Relaxed structures from a DFT study of amorphous Ti3Al; melt-quenched

They can include metastable forms, forms that only their symmetry keeps from distorting, and reference structures, such as a clean host or a free molecule. Many lattices were held, and may come from another functional. Learned potentials proposed many of the starting structures, and made any amorphous part.

A cell of the glass (35 Al and 105 Ti atoms), relaxed in PBEsol with its volume free:
140
Lattice="13.2226 0 0 0 13.2226 0 0 0 13.2226" pbc="T T T"
Ti 7.187 9.282 0.016
Ti 10.612 0.223 0.323
Ti 9.871 9.055 0.333
Ti 2.645 12.627 0.261
Al 6.799 12.291 0.499
Ti 0.256 0.598 0.644
Ti 9.957 4.85 0.609
Ti 6.03 2.019 0.818
Al 2.178 4.95 0.835
Ti 12.533 8.786 0.834
Ti 0.773 11.02 0.872
Al 7.896 6.745 1.045
Ti 4.759 8.353 0.975
Al 11.673 2.567 1.29
Ti 5.039 5.226 1.298
Al 8.983 2.305 1.366
Ti 2.008 7.847 1.681
Ti 3.316 1.738 1.794
Ti 12.666 5.556 1.782
Ti 9.253 11.474 1.774
Ti 3.051 10.359 1.945
Ti 10.555 7.146 1.999
Ti 7.467 4.319 2.061
Ti 0.916 3.008 2.186
Ti 4.723 12.777 2.218
Ti 6.339 10.389 2.34
Al 12.098 12.125 2.319
Al 8.526 8.864 2.704
Ti 7.611 0.324 2.789
Ti 1.734 12.933 2.824
Ti 6.276 7.326 2.998
Ti 11.135 9.752 3.119
Ti 10.235 0.672 3.17
Ti 5.64 2.262 3.328
Ti 10.434 3.927 3.262
Al 3.426 3.983 3.265
Al 3.765 6.581 3.265
Al 13.073 7.938 3.316
Ti 1.262 5.64 3.522
Ti 12.766 1.215 3.713
Ti 4.542 9.096 3.794
Ti 0.689 10.498 3.8
Ti 8.49 6.048 3.855
Ti 5.854 4.876 4.071
Ti 8.311 2.6 4.198
Ti 11.264 6.269 4.381
Ti 8.871 10.952 4.365
Al 3.315 11.333 4.529
Al 3.885 0.654 4.638
Ti 12.725 3.887 4.554
Ti 6.063 11.794 4.639
Ti 1.838 2.376 4.671
Ti 2.142 8.053 4.843
Ti 11.589 12.178 5.033
Ti 7.032 9.059 5.141
Ti 9.637 8.379 5.191
Al 8.867 0.067 5.473
Al 1.329 12.802 5.548
Ti 10.825 2.109 5.608
Ti 5.14 7.034 5.61
Ti 2.787 5.371 5.685
Ti 12.44 9.172 5.745
Ti 6.337 1.138 5.759
Ti 4.481 3.163 5.812
Ti 9.735 4.605 5.809
Al 0.231 6.297 5.971
Al 7.109 3.961 6.239
Ti 4.806 9.865 6.408
Al 1.862 10.198 6.525
Ti 7.855 6.64 6.609
Ti 12.911 1.178 6.827
Ti 0.888 3.558 6.784
Ti 7.427 11.166 6.843
Ti 10.23 10.608 6.857
Ti 10.929 7.119 7.01
Ti 4.623 12.499 6.984
Al 8.619 2.091 7.225
Ti 2.781 1.4 7.344
Ti 12.791 11.498 7.34
Ti 3.357 7.254 7.612
Ti 11.858 4.818 7.72
Ti 5.506 5.393 7.732
Ti 0.804 8.072 7.825
Ti 10.416 13.17 7.877
Ti 3.231 3.978 7.997
Ti 8.68 8.799 8.115
Ti 5.788 2.54 8.194
Ti 5.797 8.166 8.236
Ti 8.816 4.607 8.349
Ti 2.132 12.305 8.331
Al 7.117 0.167 8.396
Ti 1.264 5.539 8.562
Al 11.707 9.06 8.622
Al 3.353 9.715 8.681
Ti 10.988 2.414 8.76
Al 5.668 10.882 8.978
Ti 0.946 2.707 9.231
Al 12.812 0.256 9.327
Al 8.777 11.396 9.345
Ti 4.427 0.468 9.46
Ti 10.171 6.771 9.455
Ti 7.404 6.766 9.566
Ti 0.97 10.303 9.577
Ti 8.495 2.162 9.947
Al 11.495 11.272 9.866
Ti 12.781 6.856 9.984
Ti 4.343 5.918 10.061
Al 6.576 4.325 10.167
Al 2.121 7.684 10.24
Ti 3.782 2.993 10.3
Al 12.209 4.279 10.31
Ti 7.332 9.348 10.544
Ti 1.994 0.647 10.709
Ti 10.315 0.231 10.798
Ti 9.524 4.748 10.838
Ti 10.031 9.188 10.831
Al 3.302 11.473 10.84
Ti 4.705 8.784 10.976
Ti 6.554 12.337 11.019
Al 6.133 1.937 11.105
Ti 1.855 4.722 11.152
Ti 12.769 9.202 11.39
Ti 12.793 1.875 11.566
Ti 0.302 12.08 11.62
Al 8.716 7.126 11.91
Ti 10.252 2.603 12.036
Ti 6.114 6.573 12.171
Al 8.861 11.388 12.171
Ti 4.408 0.451 12.341
Ti 4.534 4.013 12.391
Al 11.286 6.833 12.359
Ti 8.201 0.898 12.462
Al 3.45 6.729 12.518
Ti 2.318 9.385 12.509
Al 0.745 6.894 12.598
Ti 2.125 2.428 12.7
Ti 7.624 3.941 12.669
Ti 12.86 4.307 12.829
Ti 11.426 11.066 12.947
Ti 4.816 10.726 12.983

A cell of the glass (35 Al and 105 Ti atoms), relaxed in PBEsol with its volume free:
140
Lattice="13.2401 0 0 0 13.2401 0 0 0 13.2401" pbc="T T T"
Ti 9.807 0.73 0.109
Ti 2.614 11.461 0.062
Al 3.197 0.904 0.509
Ti 12.225 9.181 0.81
Ti 8.672 5.618 0.907
Ti 8.878 10.339 1.04
Ti 5.402 2.287 1.164
Ti 0.15 4.565 1.346
Ti 4.301 9.602 1.337
Ti 7.713 12.836 1.363
Ti 0.304 7.064 1.53
Ti 11.767 1.472 1.649
Al 4.892 12.509 1.627
Ti 8.217 2.535 1.706
Ti 5.83 5.805 1.727
Al 3.113 7.106 1.844
Al 1.195 2.011 1.852
Ti 2.989 4.176 2.015
Ti 12.947 11.405 1.962
Ti 10.625 3.997 2.061
Ti 10.653 7.239 2.07
Ti 7.768 7.892 2.088
Ti 1.679 9.55 2.156
Al 10.437 12.519 2.434
Ti 2.071 12.448 2.491
Ti 6.642 10.687 2.725
Ti 10.372 9.856 3.005
Ti 3.642 1.513 3.212
Ti 8.18 4.642 3.307
Ti 6.706 1.056 3.407
Al 5.354 8.422 3.503
Ti 12.799 3.256 3.557
Al 5.625 3.609 3.567
Ti 12.745 8.565 3.577
Ti 12.996 0.325 3.714
Ti 9.894 1.584 3.696
Ti 1.362 5.707 3.818
Ti 12.07 5.876 3.833
Al 4.164 6.104 4.02
Ti 3.719 10.611 3.981
Ti 8.463 11.894 4.167
Ti 5.114 12.535 4.3
Ti 9.569 6.774 4.369
Ti 8.12 9.011 4.393
Ti 0.851 10.8 4.503
Ti 6.808 6.493 4.58
Ti 2.406 8.296 4.568
Al 3.125 3.824 4.653
Al 10.46 4.062 4.919
Al 11.399 11.589 4.94
Al 2.552 12.831 5.127
Ti 1.325 2.003 5.279
Ti 7.929 2.605 5.337
Ti 10.884 8.802 5.539
Ti 4.74 1.73 5.573
Ti 6.458 10.458 5.633
Ti 11.892 1.896 5.788
Al 6.984 0.144 5.927
Ti 0.179 7.12 5.979
Ti 0.13 4.469 6.065
Ti 5.312 4.725 6.193
Al 8.433 5.146 6.205
Ti 9.804 0.248 6.252
Ti 2.727 6.105 6.319
Ti 4.848 7.961 6.253
Ti 9.097 10.711 6.486
Ti 0.084 13 6.562
Ti 13.108 9.604 6.745
Ti 8.682 7.85 6.821
Ti 4.371 11.492 6.816
Ti 10.923 6.244 6.893
Ti 3.056 3.232 7.158
Ti 2.221 8.593 7.433
Ti 10.019 3.056 7.468
Al 2.618 0.579 7.553
Al 7.096 3.616 7.697
Ti 1.879 11.196 7.667
Ti 11.475 11.429 7.79
Ti 0.395 2.287 7.893
Al 8.012 1.352 8.036
Ti 6.752 11.939 8.01
Ti 6.688 9.162 8.087
Ti 5.219 1.575 8.208
Ti 6.6 6.262 8.236
Ti 11.088 8.634 8.333
Al 1.599 4.833 8.545
Al 12.202 4.537 8.551
Ti 3.886 6.845 8.647
Ti 11.422 0.92 8.655
Ti 0.208 7.089 8.806
Al 9.247 12.582 8.769
Ti 4.797 4.182 8.928
Al 9.131 5.14 8.88
Al 4.147 9.728 8.967
Al 9.001 10.206 9.228
Ti 0.524 12.852 9.389
Al 0.042 9.854 9.496
Ti 4.13 12.546 9.473
Ti 2.777 2.413 9.624
Ti 8.492 7.645 9.642
Al 6.654 0.408 10.165
Ti 7.5 3.26 10.248
Ti 11.066 6.512 10.262
Ti 5.765 7.99 10.354
Ti 6.416 10.718 10.355
Ti 11.173 11.843 10.429
Ti 10.886 3.464 10.502
Ti 2.383 7.975 10.517
Al 9.315 1.275 10.606
Ti 0.354 2.31 10.556
Ti 2.208 10.996 10.58
Ti 3.074 5.054 10.748
Ti 5.948 5.476 10.934
Ti 0.169 5.044 10.992
Ti 10.961 9.362 11.139
Al 2.431 0.407 11.342
Ti 4.883 2.39 11.3
Ti 11.769 0.805 11.466
Ti 8.685 5.75 11.498
Ti 13.025 7.753 11.708
Ti 8.342 9.383 11.671
Ti 8.495 12.026 11.687
Al 4.257 9.857 11.779
Ti 5.083 12.659 12.138
Ti 0.075 10.778 12.195
Al 7.255 1.323 12.543
Ti 2.117 3.114 12.548
Al 4.289 7.163 12.576
Ti 9.597 3.29 12.678
Ti 12.489 2.908 12.844
Al 6.939 3.938 12.861
Al 11.315 5.509 12.865
Al 6.922 7.396 12.856
Al 4.378 4.511 13.03
Al 1.895 5.882 12.952
Ti 9.971 7.874 13.041
Ti 2.026 8.701 13.005
Ti 0.439 0.123 13.223
Ti 6.486 10.492 13.233
Ti 11.006 11.549 13.154

A cell of the glass (35 Al and 105 Ti atoms), relaxed in PBEsol with its volume free:
140
Lattice="13.2322 0 0 0 13.2322 0 0 0 13.2322" pbc="T T T"
Ti 6.194 0.698 0.538
Ti 10.345 8.371 0.502
Ti 0.623 4.639 0.588
Ti 10.582 4.612 0.734
Ti 3.819 5.557 0.729
Ti 12.91 2.105 0.844
Ti 7.877 3.265 0.769
Ti 7.787 9.439 0.842
Ti 11.39 12.862 0.814
Ti 2.539 2.561 0.888
Al 12.5 10.041 0.949
Ti 8.634 13.03 0.883
Al 5.521 7.613 1.008
Ti 1.924 10.81 0.977
Ti 12.335 7.028 1.113
Al 3.682 13.209 1.228
Ti 8.442 6.607 1.317
Ti 5.276 10.957 1.446
Al 1.777 7.382 1.559
Al 6.298 5.174 1.915
Al 10.069 10.737 1.935
Al 10.128 2.133 1.985
Al 1.164 0.146 2.141
Ti 5.202 2.688 2.249
Ti 3.599 9.077 2.51
Al 2.203 5.024 2.732
Ti 11.995 3.937 2.887
Ti 7.6 11.312 2.93
Ti 8.85 4.382 3.096
Ti 10.499 6.285 3.142
Ti 8.866 8.538 3.126
Al 6.207 8.967 3.134
Al 11.607 8.759 3.15
Ti 12.589 11.52 3.228
Ti 5.673 13.192 3.194
Al 12.177 1.045 3.291
Al 7.681 1.769 3.286
Ti 1.115 2.755 3.319
Ti 1.06 9.364 3.338
Ti 9.792 13.023 3.297
Ti 4.422 6.484 3.385
Ti 3.082 11.607 3.394
Ti 13.204 6.415 3.454
Al 3.24 1.243 3.56
Ti 7.184 6.662 4.378
Ti 6.47 4.232 4.531
Ti 3.734 3.822 4.569
Ti 10.075 2.23 4.847
Ti 9.879 10.559 4.762
Ti 2.167 7.351 4.882
Ti 5.632 11.128 4.897
Ti 0.912 13.056 5.012
Ti 4.368 8.744 5.117
Ti 5.456 1.892 5.155
Ti 1.259 4.737 5.297
Ti 8.096 12.863 5.262
Ti 11.552 4.889 5.358
Ti 7.618 9.193 5.36
Ti 12.528 9.903 5.356
Ti 11.414 12.748 5.431
Al 12.762 2.489 5.472
Al 9.984 7.697 5.515
Al 3.829 12.97 5.625
Ti 8.911 4.935 5.79
Ti 2.293 10.613 5.792
Ti 2.137 2.039 5.934
Ti 12.781 7.052 6.007
Ti 4.468 6.16 6.108
Ti 7.92 2.408 6.382
Ti 6.283 0.126 7.023
Ti 0.925 8.822 7.132
Al 9.733 0.649 7.246
Al 7.53 11.057 7.153
Ti 5.739 3.92 7.275
Ti 5.927 8.904 7.335
Ti 10.232 11.14 7.329
Ti 10.777 3.125 7.376
Al 2.998 4.017 7.441
Ti 7.01 6.372 7.388
Al 13.06 11.479 7.398
Ti 12.654 0.844 7.494
Al 2.053 13.013 7.528
Al 1.838 6.341 7.624
Ti 13.14 4.317 7.693
Ti 10.58 6.162 7.716
Ti 3.534 8.462 7.75
Ti 11.304 8.778 7.719
Ti 4.277 1.46 7.844
Ti 4.569 11.379 7.811
Ti 8.522 8.589 7.943
Al 8.532 4.231 8.449
Ti 2.059 10.524 8.723
Ti 4.367 5.921 8.813
Ti 1.873 2.118 8.978
Al 6.851 2.116 8.989
Ti 12.907 7.107 9.225
Ti 8.167 12.856 9.154
Ti 11.139 12.758 9.418
Al 12.483 2.427 9.578
Ti 8.767 6.573 9.739
Ti 12.63 10.007 9.65
Ti 6.752 10.526 9.656
Ti 9.632 2.002 9.772
Ti 4.385 3.082 9.838
Ti 6.214 7.759 9.804
Ti 9.608 10.443 9.752
Ti 11.029 4.776 9.871
Ti 0.54 12.939 9.865
Ti 4.257 9.935 10.044
Ti 3.148 12.957 9.998
Ti 1.083 4.801 10.053
Ti 2.265 7.982 10.084
Ti 6.352 4.82 10.185
Ti 5.685 13.093 10.202
Ti 10.932 8.273 10.663
Al 1.807 10.767 11.341
Al 8.719 4.116 11.391
Ti 4.481 6.553 11.512
Ti 7.307 1.76 11.617
Ti 1.374 2.228 11.649
Ti 8.316 8.634 11.583
Ti 9.37 13.014 11.569
Al 12.122 0.833 11.711
Ti 3.004 4.211 11.826
Al 12.423 6.153 11.79
Ti 12.437 11.438 11.801
Al 12.191 3.553 11.944
Ti 4.047 1.334 12.029
Ti 0.226 8.704 12.021
Al 9.781 6.345 12.122
Ti 5.72 9.313 12.2
Al 1.8 6.518 12.256
Ti 7.133 11.559 12.325
Al 4.186 11.726 12.273
Ti 6.986 6.163 12.435
Ti 9.955 10.602 12.414
Ti 9.922 2.094 12.61
Al 5.469 3.639 12.713
Ti 1.453 13.181 12.656
Ti 3.193 8.808 12.781
